Relaxed point defects in La2Zn2SbAsO2 (Pmma)

Each is one defect in a periodic cell, named by the atoms that it adds and removes. Nearby atoms may have rearranged, and its site needn't be the most stable one. Unless it was free, the lattice is the bulk crystal's, which may come from another functional.

La in place of one As atom (As7La17O16Sb8Zn16, charge -1, atomic moments summing to 0.5 μB), loosely relaxed in r2SCAN:
64
Lattice="11.7619 0 0 0 -11.8101 0 5.8809 -5.9051 -9.3566" pbc="T T T"
O 17.603 -16.253 -9.325
O 5.879 -13.329 -9.331
O 8.837 -13.317 -9.296
O 5.86 -10.404 -9.271
O 8.85 -10.392 -9.25
O 8.766 -16.189 -9.167
La 7.302 -6.215 -8.407
La 13.241 -11.787 -8.252
La 10.432 -14.707 -8.202
La 16.061 -14.74 -8.233
La 10.34 -8.882 -8.17
La 16.109 -8.888 -8.202
La 13.235 -5.89 -8.201
La 7.342 -11.842 -8.111
La 7.427 -15.852 -6.452
Sb 4.261 -11.786 -6.302
Sb 10.412 -11.795 -6.276
As 7.325 -8.886 -6.313
As 13.26 -8.748 -6.251
Sb 4.494 -5.755 -6.266
Sb 10.255 -5.812 -6.328
As 13.247 -14.755 -6.207
Zn 6.086 -13.491 -5.374
Zn 8.557 -13.436 -5.188
Zn 8.778 -7.432 -4.803
Zn 5.847 -10.275 -4.722
Zn 8.817 -10.265 -4.681
Zn 5.926 -7.454 -4.725
Zn 3.052 -7.437 -4.676
Zn 11.715 -7.42 -4.709
Zn 2.945 -13.352 -4.573
Zn 11.779 -13.376 -4.573
Zn 2.913 -10.162 -4.629
Zn 11.797 -10.149 -4.636
Zn 11.839 -4.357 -4.623
Zn 2.896 -4.315 -4.563
Zn 5.555 -3.88 -4.319
Zn 9.167 -3.913 -4.267
Sb 7.316 -11.898 -3.183
Sb 7.359 -5.722 -3.214
As 4.473 -8.839 -3.088
As 10.232 -8.791 -3.142
Sb 13.241 -11.707 -2.962
Sb 13.256 -6.018 -3.01
As 4.081 -2.904 -2.768
As 10.683 -2.945 -2.785
La 10.236 -11.798 -1.269
La 7.357 -8.846 -1.334
La 7.34 -2.911 -1.274
La 4.445 -11.808 -1.198
La 4.395 -5.877 -1.201
La 10.318 -5.892 -1.218
La 1.487 -3.133 -1.193
La 1.474 -8.878 -1.124
O 5.897 -10.301 -0.07
O 8.774 -10.314 -0.086
O 5.919 -7.372 -0.083
O 8.788 -7.372 -0.102
O 8.812 -4.397 -0.061
O 11.671 -1.561 -0.079
O 5.893 -4.4 -0.042
O 2.989 -1.563 -0.044
O 5.894 -1.463 -0.019
O 8.791 -1.461 -0.036

La in place of one As atom (As7La17O16Sb8Zn16, charge -3, atomic moments summing to 0.5 μB), loosely relaxed in r2SCAN:
64
Lattice="11.7619 0 0 0 -11.8101 0 5.8809 -5.9051 -9.3566" pbc="T T T"
O 5.858 -10.388 -9.218
O 8.858 -10.391 -9.204
La 7.343 -6.004 -8.463
La 16.121 -14.767 -8.272
La 10.335 -14.757 -8.25
La 13.23 -11.8 -8.234
La 16.111 -8.84 -8.175
La 13.237 -5.892 -8.212
La 7.348 -11.883 -8.1
La 10.345 -8.851 -8.145
Sb 4.255 -11.751 -6.297
Sb 10.383 -11.816 -6.296
As 7.341 -8.862 -6.324
As 13.228 -8.738 -6.252
Sb 4.437 -5.757 -6.263
Sb 10.271 -5.791 -6.277
As 13.255 -14.737 -6.24
La 7.379 -4.311 -6.076
Zn 6.015 -13.658 -5.597
Zn 8.461 -13.509 -5.255
Zn 5.869 -10.267 -4.734
Zn 8.799 -10.277 -4.717
Zn 11.794 -10.187 -4.681
Zn 3.016 -7.419 -4.683
Zn 5.943 -7.422 -4.749
Zn 8.8 -7.443 -4.74
Zn 11.707 -7.419 -4.682
Zn 2.982 -13.365 -4.6
Zn 11.788 -13.355 -4.624
Zn 14.671 -10.136 -4.634
Zn 11.833 -4.308 -4.636
Zn 14.643 -4.287 -4.593
Zn 5.542 -3.849 -4.155
Zn 9.133 -3.852 -4.074
Sb 7.318 -11.914 -3.213
As 4.49 -8.809 -3.121
As 10.264 -8.847 -3.149
Sb 7.388 -5.861 -3.061
Sb 13.255 -11.735 -3.006
Sb 13.246 -5.972 -3.006
As 10.776 -2.903 -2.753
As 3.999 -2.905 -2.715
La 4.467 -11.816 -1.274
La 10.242 -11.811 -1.311
La 7.356 -8.849 -1.305
La 7.341 -2.922 -1.278
La 1.478 -8.846 -1.223
La 4.406 -5.873 -1.188
La 10.318 -5.875 -1.185
La 1.489 -3.081 -1.065
O 3.003 -10.304 -0.128
O 5.916 -10.325 -0.072
O 8.783 -10.332 -0.091
O 11.702 -10.313 -0.136
O 5.907 -7.377 -0.05
O 8.797 -7.377 -0.07
O 2.948 -7.405 -0.009
O 11.765 -7.401 -0.019
O 5.892 -4.394 -0.029
O 8.815 -4.385 -0.035
O 3.012 -1.521 0.001
O 5.908 -1.472 -0.026
O 8.795 -1.469 -0.048
O 11.682 -1.499 -0.019

La in place of one Sb atom (As8La17O16Sb7Zn16, charge +2), loosely relaxed in r2SCAN:
64
Lattice="11.7619 0 0 0 -11.8101 0 5.8809 -5.9051 -9.3566" pbc="T T T"
O 11.754 -16.343 -9.281
O 14.687 -16.311 -9.304
O 8.724 -13.289 -9.287
O 17.614 -13.274 -9.331
O 5.885 -10.308 -9.337
O 8.754 -10.304 -9.314
O 11.753 -7.427 -9.311
O 14.701 -7.39 -9.324
La 10.275 -14.769 -8.182
La 16.144 -14.758 -8.227
La 16.166 -8.859 -8.178
La 10.241 -8.835 -8.175
La 7.348 -5.883 -8.161
La 7.275 -11.794 -8.043
La 13.213 -11.827 -8.035
La 13.222 -5.994 -8.031
Sb 10.304 -11.78 -6.393
As 7.362 -8.814 -6.364
Sb 4.453 -5.881 -6.352
As 7.395 -14.851 -6.27
As 13.264 -14.711 -6.35
Sb 4.383 -11.784 -6.322
As 13.261 -8.887 -6.285
Sb 10.204 -5.843 -6.262
Zn 5.877 -13.493 -4.774
Zn 8.884 -13.503 -4.774
Zn 8.812 -10.164 -4.765
Zn 11.697 -7.487 -4.762
Zn 11.73 -4.248 -4.754
Zn 2.971 -13.409 -4.723
Zn 11.83 -13.305 -4.748
Zn 11.744 -10.217 -4.739
Zn 5.907 -10.091 -4.748
Zn 3.033 -7.45 -4.73
Zn 2.981 -4.323 -4.743
Zn 3.033 -10.148 -4.625
Zn 8.667 -7.304 -4.625
Zn 6.145 -7.203 -4.639
Zn 6.122 -4.478 -4.612
Zn 8.672 -4.529 -4.145
Sb 7.343 -11.841 -3.199
Sb 13.21 -5.906 -3.168
Sb 13.295 -11.74 -3.077
As 10.192 -8.781 -3.142
As 4.59 -8.667 -3.093
As 4.482 -3.058 -3.137
As 10.425 -2.826 -3.118
La 7.18 -6.16 -1.859
La 7.389 -2.774 -1.263
La 4.395 -11.842 -1.189
La 10.307 -11.835 -1.201
La 7.327 -9.241 -1.183
La 1.433 -8.859 -1.178
La 4.056 -5.902 -1.155
La 10.476 -5.84 -1.23
La 1.435 -2.908 -1.194
O 8.689 -7.342 -0.356
O 5.967 -4.593 -0.412
O 8.741 -4.5 -0.242
O 2.953 -10.306 -0.052
O 5.892 -7.391 -0.135
O 11.734 -10.301 -0.03
O 2.95 -1.486 -0.022
O 11.75 -1.473 -0.007

La in place of one Sb atom (As8La17O16Sb7Zn16, charge +4), loosely relaxed in r2SCAN:
64
Lattice="11.7619 0 0 0 -11.8101 0 5.8809 -5.9051 -9.3566" pbc="T T T"
O 11.764 -16.272 -9.298
O 14.698 -16.271 -9.315
O 5.927 -13.299 -9.307
O 8.776 -13.296 -9.299
O 5.92 -10.321 -9.32
O 8.775 -10.324 -9.319
O 11.757 -7.344 -9.303
O 14.7 -7.347 -9.315
La 10.283 -14.773 -8.205
La 16.173 -14.775 -8.215
La 10.277 -8.856 -8.213
La 16.164 -8.858 -8.226
La 7.341 -5.914 -8.199
La 7.345 -11.803 -8.052
La 13.231 -5.903 -8.037
La 13.19 -11.868 -7.817
Sb 4.416 -11.806 -6.357
As 7.33 -14.893 -6.271
As 13.227 -14.721 -6.313
Sb 10.265 -11.809 -6.335
As 13.247 -8.91 -6.318
As 7.383 -8.735 -6.266
Sb 4.46 -5.9 -6.334
Sb 10.221 -5.923 -6.341
Zn 5.876 -10.116 -4.765
Zn 2.992 -7.498 -4.753
Zn 11.704 -4.321 -4.769
Zn 5.873 -13.477 -4.74
Zn 8.806 -13.487 -4.744
Zn 2.978 -13.402 -4.72
Zn 11.706 -13.416 -4.69
Zn 3.002 -10.204 -4.683
Zn 11.734 -10.207 -4.72
Zn 8.829 -10.132 -4.715
Zn 11.727 -7.503 -4.741
Zn 2.986 -4.308 -4.729
Zn 6.048 -7.264 -4.621
Zn 8.685 -7.284 -4.578
Zn 6.015 -4.526 -4.596
Zn 8.672 -4.532 -4.643
Sb 7.339 -11.794 -3.198
Sb 13.238 -5.9 -3.184
Sb 13.239 -11.805 -3.087
As 10.229 -8.767 -3.112
As 4.535 -8.714 -3.104
As 10.182 -3.073 -3.119
As 4.494 -3.036 -3.118
La 7.374 -5.874 -1.599
La 4.389 -11.805 -1.189
La 10.305 -11.807 -1.205
La 7.338 -9.151 -1.21
La 1.471 -8.881 -1.192
La 4.109 -5.917 -1.194
La 10.606 -5.919 -1.201
La 1.467 -2.93 -1.205
La 7.336 -2.623 -1.219
O 8.739 -7.31 -0.313
O 5.951 -4.503 -0.316
O 8.738 -4.504 -0.343
O 5.964 -7.299 -0.224
O 2.956 -10.31 -0.036
O 11.742 -10.315 -0.039
O 2.95 -1.503 -0.043
O 11.741 -1.499 -0.035

La in place of one Sb atom (As8La17O16Sb7Zn16, charge -2), loosely relaxed in r2SCAN:
64
Lattice="11.7619 0 0 0 -11.8101 0 5.8809 -5.9051 -9.3566" pbc="T T T"
O 8.851 -16.233 -9.351
O 14.711 -16.227 -9.314
O 6.007 -13.328 -9.293
O 6.006 -10.297 -9.281
O 8.85 -7.391 -9.35
O 11.766 -7.332 -9.297
O 14.727 -7.322 -9.277
La 10.323 -14.766 -8.182
La 16.211 -14.775 -8.158
La 13.279 -11.818 -8.182
La 7.504 -11.818 -8.05
La 10.32 -8.851 -8.135
La 16.205 -8.837 -8.14
La 7.352 -5.915 -8.125
La 13.238 -5.861 -8.049
As 7.344 -14.65 -6.546
As 7.401 -8.998 -6.495
Sb 4.391 -11.818 -6.388
As 13.15 -14.786 -6.255
Sb 10.398 -11.823 -6.251
As 13.163 -8.869 -6.257
Sb 10.224 -5.971 -6.346
Sb 4.473 -5.874 -6.241
Zn 8.21 -4.527 -4.953
Zn 5.918 -13.502 -4.81
Zn 8.787 -13.541 -4.816
Zn 14.628 -13.323 -4.763
Zn 14.602 -10.332 -4.755
Zn 5.905 -10.113 -4.807
Zn 14.746 -7.523 -4.759
Zn 8.86 -10.117 -4.738
Zn 8.206 -7.428 -4.749
Zn 11.693 -7.437 -4.675
Zn 11.63 -4.455 -4.687
Zn 2.99 -4.268 -4.706
Zn 11.648 -13.551 -4.585
Zn 11.709 -10.15 -4.493
Zn 5.84 -7.094 -4.006
Zn 5.864 -4.551 -4.005
Sb 7.398 -11.812 -3.18
As 4.332 -9.01 -3.156
As 9.961 -3.287 -3.179
As 10.19 -8.674 -3.078
Sb 13.301 -5.89 -3.086
As 4.34 -2.755 -3.139
Sb 13.149 -11.887 -3.033
La 7.837 -5.753 -2.305
La 4.419 -11.802 -1.185
La 10.299 -11.779 -1.169
La 7.39 -8.972 -1.249
La 1.53 -8.887 -1.188
La 4.398 -5.893 -1.223
La 1.549 -2.93 -1.147
La 7.359 -2.739 -1.146
La 10.639 -5.909 -1.035
O 5.996 -7.349 -0.17
O 6.007 -4.462 -0.162
O 8.851 -7.35 -0.118
O 8.874 -4.417 -0.093
O 5.911 -10.325 -0.003
O 11.766 -10.335 -0.024
O 3.027 -7.403 -0.034
O 3.033 -4.411 -0.004
O 11.761 -1.482 -0.018

La in place of one Sb atom (As8La17O16Sb7Zn16, charge -4), loosely relaxed in r2SCAN:
64
Lattice="11.7619 0 0 0 -11.8101 0 5.8809 -5.9051 -9.3566" pbc="T T T"
O 8.836 -7.382 -9.353
O 5.993 -10.27 -9.32
O 11.757 -10.311 -9.266
O 14.71 -10.326 -9.303
O 14.727 -7.33 -9.268
O 11.721 -7.285 -9.238
La 16.242 -14.753 -8.256
La 10.358 -14.75 -8.16
La 7.363 -5.893 -8.153
La 13.302 -11.852 -8.11
La 7.514 -11.821 -8.096
La 16.209 -8.82 -8.127
La 13.275 -5.818 -8.083
La 10.269 -8.84 -8.045
As 13.536 -14.693 -6.688
As 7.297 -14.626 -6.575
As 7.43 -9.019 -6.479
Sb 4.492 -11.784 -6.395
Sb 4.488 -5.917 -6.272
Sb 10.295 -5.848 -6.311
Sb 10.38 -11.907 -6.196
As 13.146 -8.9 -6.245
Zn 8.119 -4.56 -5.022
Zn 11.95 -13.785 -4.874
Zn 14.677 -13.328 -4.869
Zn 8.232 -7.334 -4.851
Zn 14.699 -4.237 -4.854
Zn 8.782 -13.577 -4.793
Zn 5.93 -13.503 -4.786
Zn 14.613 -10.358 -4.757
Zn 5.931 -10.108 -4.781
Zn 14.706 -7.534 -4.78
Zn 8.865 -10.122 -4.68
Zn 11.669 -7.422 -4.672
Zn 11.722 -10.233 -4.501
Zn 11.335 -4.229 -4.341
Zn 5.826 -7.127 -4.039
Zn 5.818 -4.604 -3.954
As 4.305 -9.003 -3.171
Sb 13.273 -5.811 -3.163
As 4.321 -2.784 -3.172
Sb 13.187 -11.957 -3.107
Sb 7.349 -11.816 -3.147
As 10.286 -8.767 -3.077
As 9.422 -3.414 -3.02
La 7.88 -5.855 -2.382
La 7.386 -8.965 -1.285
La 4.422 -11.796 -1.185
La 10.31 -11.816 -1.221
La 1.563 -8.872 -1.245
La 4.419 -5.837 -1.196
La 1.556 -2.919 -1.202
La 10.602 -5.838 -1.08
La 7.286 -2.828 -0.987
O 8.861 -7.305 -0.263
O 6.021 -7.298 -0.207
O 11.809 -10.354 -0.096
O 8.868 -10.339 -0.079
O 2.984 -10.31 -0.001
O 5.919 -10.286 -0.044
O 0.155 -7.384 -0.037
O 3.047 -7.389 -0.049
O 3.005 -4.393 -0.008
O 11.77 -1.487 -0.037

La in place of one Sb atom (As8La17O16Sb7Zn16, charge +3, atomic moments summing to 0.5 μB), loosely relaxed in r2SCAN:
64
Lattice="11.7619 0 0 0 -11.8101 0 5.8809 -5.9051 -9.3566" pbc="T T T"
O 11.761 -16.285 -9.305
O 14.69 -16.274 -9.327
O 5.912 -13.288 -9.325
O 8.765 -13.296 -9.315
O 5.922 -10.32 -9.326
O 8.777 -10.328 -9.337
O 11.766 -7.357 -9.32
O 14.7 -7.346 -9.326
La 10.283 -14.768 -8.21
La 16.162 -14.768 -8.232
La 10.289 -8.863 -8.23
La 16.164 -8.853 -8.228
La 7.345 -5.908 -8.188
La 7.344 -11.806 -8.058
La 13.231 -5.915 -8.046
La 13.193 -11.855 -7.823
Sb 4.412 -11.808 -6.368
Sb 10.28 -11.802 -6.356
As 7.366 -14.899 -6.263
As 13.24 -14.705 -6.333
As 13.241 -8.915 -6.331
As 7.36 -8.739 -6.267
Sb 4.483 -5.905 -6.302
Sb 10.203 -5.89 -6.304
Zn 5.882 -13.497 -4.772
Zn 8.835 -13.505 -4.767
Zn 5.873 -10.11 -4.773
Zn 3.001 -7.508 -4.761
Zn 11.707 -7.497 -4.77
Zn 11.704 -4.287 -4.774
Zn 2.976 -13.392 -4.725
Zn 11.736 -13.386 -4.682
Zn 2.992 -10.219 -4.673
Zn 11.734 -10.207 -4.727
Zn 8.823 -10.132 -4.74
Zn 2.992 -4.307 -4.746
Zn 6.054 -4.515 -4.552
Zn 8.652 -7.283 -4.545
Zn 6.065 -7.259 -4.45
Zn 8.652 -4.546 -4.428
Sb 7.342 -11.812 -3.21
Sb 13.23 -5.903 -3.202
Sb 13.243 -11.795 -3.089
As 4.458 -8.8 -3.097
As 10.231 -8.776 -3.12
As 4.48 -3.023 -3.123
As 10.282 -2.972 -3.11
La 7.343 -5.912 -1.608
La 4.389 -11.81 -1.2
La 10.309 -11.81 -1.213
La 7.326 -9.165 -1.23
La 1.462 -8.882 -1.202
La 4.099 -5.925 -1.214
La 10.588 -5.889 -1.227
La 1.463 -2.923 -1.213
La 7.361 -2.645 -1.25
O 8.736 -7.316 -0.309
O 5.944 -4.506 -0.321
O 8.76 -4.48 -0.336
O 5.93 -7.337 -0.23
O 2.952 -10.312 -0.043
O 11.74 -10.314 -0.04
O 2.953 -1.501 -0.042
O 11.748 -1.49 -0.035

La in place of one Sb atom (As8La17O16Sb7Zn16, charge +1, atomic moments summing to 0.6 μB), relaxed in r2SCAN:
64
Lattice="11.7619 0 0 0 -11.8101 0 5.8809 -5.9051 -9.3566" pbc="T T T"
O 11.741 -16.323 -9.277
O 14.688 -16.301 -9.307
O 8.716 -13.316 -9.28
O 17.604 -13.288 -9.334
O 8.736 -10.306 -9.305
O 17.625 -10.319 -9.342
O 11.754 -7.409 -9.325
O 14.691 -7.39 -9.347
La 10.257 -14.779 -8.161
La 16.145 -14.76 -8.211
La 10.265 -8.857 -8.198
La 16.143 -8.866 -8.201
La 7.348 -5.896 -8.157
La 13.197 -11.826 -8.081
La 7.262 -11.805 -8.044
La 13.222 -5.984 -8.049
Sb 10.298 -11.787 -6.389
As 7.387 -8.826 -6.387
Sb 4.46 -5.876 -6.362
As 7.359 -14.799 -6.318
As 13.272 -14.718 -6.344
Sb 4.37 -11.772 -6.322
As 13.273 -8.878 -6.279
Sb 10.222 -5.864 -6.284
Zn 5.87 -13.472 -4.77
Zn 8.854 -13.504 -4.781
Zn 11.832 -13.308 -4.758
Zn 5.923 -10.087 -4.774
Zn 8.815 -10.147 -4.762
Zn 11.706 -7.493 -4.758
Zn 11.733 -4.263 -4.771
Zn 2.978 -13.416 -4.715
Zn 11.759 -10.228 -4.742
Zn 3.041 -7.439 -4.731
Zn 6.188 -7.208 -4.716
Zn 2.994 -4.337 -4.737
Zn 3.038 -10.138 -4.618
Zn 6.208 -4.453 -4.603
Zn 8.713 -7.251 -4.54
Zn 8.724 -4.559 -4.094
Sb 7.336 -11.82 -3.182
Sb 13.21 -5.911 -3.152
Sb 13.306 -11.749 -3.072
As 10.236 -8.832 -3.135
As 4.624 -8.644 -3.116
As 4.49 -3.068 -3.138
As 10.42 -2.825 -3.135
La 7.116 -6.129 -1.955
La 10.434 -5.875 -1.255
La 7.365 -2.788 -1.268
La 4.395 -11.838 -1.179
La 10.302 -11.833 -1.196
La 7.316 -9.183 -1.161
La 1.424 -8.87 -1.17
La 1.428 -2.925 -1.19
La 4.077 -5.92 -1.119
O 8.688 -7.346 -0.308
O 5.916 -4.536 -0.318
O 8.725 -4.499 -0.248
O 5.874 -7.391 -0.093
O 2.943 -10.32 -0.045
O 11.732 -10.315 -0.027
O 2.945 -1.494 -0.03
O 11.747 -1.482 -0.006

La in place of one Sb atom (As8La17O16Sb7Zn16, charge -1, atomic moments summing to 0.6 μB), loosely relaxed in r2SCAN:
64
Lattice="11.7619 0 0 0 -11.8101 0 5.8809 -5.9051 -9.3566" pbc="T T T"
O 8.848 -7.397 -9.354
O 14.725 -16.254 -9.29
O 6.021 -13.327 -9.256
O 6.021 -10.294 -9.25
O 11.787 -7.371 -9.347
O 14.735 -7.362 -9.283
La 10.332 -14.773 -8.188
La 13.273 -11.824 -8.162
La 10.343 -8.865 -8.183
La 16.216 -14.778 -8.139
La 16.211 -8.852 -8.125
La 7.357 -5.908 -8.14
La 13.246 -5.909 -8.062
La 7.517 -11.821 -8.03
As 7.361 -14.714 -6.47
As 7.409 -8.966 -6.459
Sb 10.292 -5.923 -6.459
Sb 4.404 -11.808 -6.376
As 13.168 -14.758 -6.274
Sb 10.379 -11.828 -6.256
As 13.168 -8.866 -6.261
Sb 4.483 -5.888 -6.227
Zn 8.299 -7.268 -4.867
Zn 8.304 -4.58 -4.862
Zn 8.803 -13.561 -4.776
Zn 5.904 -13.495 -4.793
Zn 14.578 -13.265 -4.762
Zn 5.912 -10.112 -4.788
Zn 14.604 -10.324 -4.73
Zn 8.843 -10.085 -4.722
Zn 2.982 -7.521 -4.737
Zn 11.671 -7.373 -4.696
Zn 11.659 -4.435 -4.732
Zn 2.98 -4.256 -4.72
Zn 11.642 -13.548 -4.59
Zn 11.638 -10.075 -4.601
Zn 5.868 -7.158 -4.07
Zn 5.857 -4.558 -4.047
Sb 7.422 -11.815 -3.165
As 10.011 -3.333 -3.172
As 4.314 -9.03 -3.144
As 10.049 -8.479 -3.115
Sb 13.291 -5.884 -3.087
As 4.285 -2.731 -3.144
Sb 13.035 -11.797 -3.038
La 7.775 -5.901 -2.192
La 4.418 -11.812 -1.193
La 7.384 -9.028 -1.212
La 1.535 -8.879 -1.16
La 4.374 -5.911 -1.231
La 7.395 -2.778 -1.2
La 10.296 -11.811 -1.128
La 1.54 -2.931 -1.144
La 10.643 -5.902 -1.006
O 6.002 -7.354 -0.206
O 6.022 -4.485 -0.224
O 8.851 -7.358 -0.074
O 8.878 -4.439 -0.064
O 5.899 -10.354 -0.003
O 2.968 -10.327 -0.002
O 11.763 -10.325 -0.023
O 3.02 -7.403 -0.011
O 3.029 -4.42 -0.007
O 11.763 -1.488 -0.007

La in place of one Sb atom (As8La17O16Sb7Zn16, charge -3, atomic moments summing to 0.5 μB), loosely relaxed in r2SCAN:
64
Lattice="11.7619 0 0 0 -11.8101 0 5.8809 -5.9051 -9.3566" pbc="T T T"
O 6.004 -10.262 -9.289
O 11.773 -10.334 -9.312
O 14.724 -10.324 -9.282
O 11.731 -7.31 -9.262
O 14.734 -7.344 -9.264
La 10.353 -14.752 -8.154
La 16.241 -14.756 -8.243
La 7.361 -5.89 -8.17
La 13.297 -11.856 -8.112
La 7.527 -11.824 -8.077
La 10.282 -8.849 -8.075
La 16.219 -8.813 -8.103
La 13.276 -5.845 -8.079
As 13.532 -14.69 -6.672
As 7.316 -14.668 -6.546
As 7.422 -9.023 -6.473
Sb 4.488 -11.778 -6.385
Sb 10.338 -5.83 -6.379
Sb 4.501 -5.92 -6.263
Sb 10.374 -11.9 -6.192
As 13.144 -8.885 -6.249
Zn 8.269 -7.284 -4.965
Zn 8.183 -4.596 -5.006
Zn 11.935 -13.759 -4.874
Zn 14.658 -13.314 -4.861
Zn 8.789 -13.596 -4.772
Zn 5.925 -13.503 -4.787
Zn 5.918 -10.113 -4.763
Zn 14.707 -7.524 -4.779
Zn 14.701 -4.236 -4.85
Zn 14.603 -10.345 -4.74
Zn 8.84 -10.12 -4.677
Zn 11.674 -7.369 -4.674
Zn 11.667 -10.156 -4.539
Zn 11.374 -4.226 -4.38
Zn 5.859 -7.173 -4.067
Zn 5.821 -4.63 -4.007
As 4.292 -8.996 -3.159
As 4.317 -2.786 -3.177
Sb 13.119 -11.907 -3.112
Sb 7.361 -11.821 -3.137
As 10.178 -8.63 -3.104
Sb 13.275 -5.807 -3.147
As 9.446 -3.476 -3.022
La 7.901 -5.928 -2.368
La 4.423 -11.805 -1.188
La 10.298 -11.823 -1.199
La 7.371 -8.99 -1.244
La 1.562 -8.864 -1.233
La 4.409 -5.853 -1.2
La 1.553 -2.919 -1.2
La 10.61 -5.823 -1.042
La 7.31 -2.843 -1.006
O 6.012 -7.314 -0.207
O 8.859 -7.303 -0.239
O 8.867 -10.347 -0.059
O 11.801 -10.345 -0.099
O 2.98 -10.31 -0.009
O 5.912 -10.306 -0.034
O 0.157 -7.38 -0.009
O 3.042 -7.389 -0.041
O 3.007 -4.399 -0.008
O 2.953 -1.48 0
O 11.768 -1.485 -0.036

La in place of one Zn atom (As8La17O16Sb8Zn15, charge +1), loosely relaxed in r2SCAN:
64
Lattice="11.7619 0 0 0 -11.8101 0 5.8809 -5.9051 -9.3566" pbc="T T T"
O 14.715 -16.252 -9.336
O 8.801 -16.229 -9.347
O 5.905 -13.321 -9.338
O 14.716 -13.318 -9.313
O 5.881 -7.38 -9.35
O 8.814 -7.391 -9.325
La 10.286 -14.758 -8.182
La 16.171 -14.776 -8.19
La 7.383 -11.808 -8.182
La 13.223 -11.812 -8.187
La 10.298 -8.872 -8.179
La 16.169 -8.878 -8.201
La 7.351 -5.922 -8.191
La 13.199 -5.94 -8.202
Sb 4.388 -11.767 -6.4
Sb 4.253 -6.037 -6.388
Sb 10.306 -5.908 -6.356
As 13.143 -14.77 -6.345
As 7.507 -14.582 -6.302
Sb 10.307 -11.801 -6.331
As 7.326 -8.913 -6.291
As 13.221 -8.863 -6.269
Zn 14.569 -13.284 -4.862
Zn 8.902 -7.588 -4.818
Zn 11.756 -13.376 -4.674
Zn 5.866 -13.093 -4.689
Zn 5.879 -10.259 -4.682
Zn 8.826 -10.277 -4.672
Zn 14.688 -10.254 -4.681
Zn 11.761 -10.233 -4.681
Zn 5.886 -7.558 -4.677
Zn 11.764 -7.486 -4.672
Zn 11.759 -4.338 -4.682
Zn 14.505 -4.301 -4.729
Zn 8.917 -13.316 -4.581
Zn 14.638 -7.563 -4.601
La 5.882 -4.317 -4.618
Zn 9.004 -4.329 -4.639
Sb 13.211 -11.791 -3.051
As 4.425 -8.897 -3.082
As 10.297 -8.876 -3.113
As 4.184 -2.706 -3.102
Sb 7.371 -11.79 -2.975
Sb 7.565 -6.1 -2.981
Sb 13.228 -5.907 -3.015
As 10.352 -2.949 -3.043
La 4.384 -11.799 -1.173
La 10.307 -11.811 -1.175
La 1.472 -8.872 -1.188
La 7.383 -2.955 -1.151
La 1.47 -2.941 -1.17
La 7.369 -8.886 -1.141
La 4.41 -5.934 -1.149
La 10.335 -5.937 -1.142
O 0.002 -10.336 -0.002
O 5.867 -10.339 -0.001
O 2.949 -7.393 -0.04
O 5.887 -7.389 -0.014
O 0.015 -4.431 -0.003
O 2.964 -4.419 -0.019
O 5.885 -4.43 -0.026
O 8.82 -4.437 -0.014
O 5.87 -1.513 -0.023
O 8.813 -1.507 -0.031

Zn in place of one O atom (As8La16O15Sb8Zn17, charge +2), relaxed in r2SCAN:
64
Lattice="11.7619 0 0 0 -11.8101 0 5.8809 -5.9051 -9.3566" pbc="T T T"
O 11.764 -13.304 -9.352
O 8.791 -16.269 -9.278
O 14.82 -16.231 -9.336
O 8.804 -13.32 -9.323
O 17.599 -13.332 -9.29
O 14.669 -13.239 -9.335
O 8.822 -10.332 -9.339
O 8.878 -7.426 -9.317
O 5.88 -7.291 -9.331
Zn 16.904 -16.974 -8.708
La 13.297 -5.918 -8.262
La 10.328 -14.769 -8.161
La 7.35 -11.786 -8.164
La 13.195 -11.757 -8.172
La 10.351 -8.901 -8.158
La 16.159 -8.801 -8.246
La 15.981 -14.462 -7.941
La 7.649 -6.093 -7.925
As 7.31 -14.824 -6.315
Sb 10.277 -11.839 -6.3
Sb 4.391 -11.705 -6.3
As 7.39 -8.851 -6.255
As 13.22 -8.874 -6.263
Sb 4.395 -5.901 -6.265
Sb 10.43 -5.928 -6.286
As 13.248 -14.713 -6.226
Zn 8.742 -13.437 -4.776
Zn 5.822 -13.413 -4.737
Zn 11.77 -10.262 -4.685
Zn 8.816 -10.233 -4.674
Zn 5.834 -10.141 -4.693
Zn 5.911 -7.468 -4.66
Zn 8.887 -7.486 -4.67
Zn 14.635 -7.497 -4.674
Zn 8.824 -4.39 -4.724
Zn 5.893 -4.327 -4.655
Zn 11.826 -4.331 -4.674
Zn 11.797 -13.36 -4.643
Zn 2.946 -13.309 -4.643
Zn 14.659 -10.214 -4.615
Zn 11.784 -7.543 -4.593
Zn 2.919 -4.302 -4.625
Sb 7.236 -11.804 -3.115
As 4.381 -8.802 -3.085
As 10.277 -2.99 -3.147
As 4.401 -2.947 -3.089
As 10.296 -8.913 -3.041
Sb 7.375 -5.921 -3.039
Sb 13.236 -5.915 -2.995
Sb 13.232 -11.781 -2.949
La 10.099 -12.059 -1.769
La 7.312 -2.981 -1.251
La 4.427 -11.81 -1.164
La 7.396 -8.865 -1.168
La 4.397 -5.933 -1.185
La 10.29 -5.876 -1.178
La 1.46 -8.858 -1.067
La 1.477 -2.928 -1.148
O 8.847 -1.467 -0.186
O 5.918 -10.331 -0.012
O 5.871 -4.433 -0.026
O 8.81 -4.391 -0.029
O 11.756 -4.391 -0.005
O 5.908 -1.497 -0.023
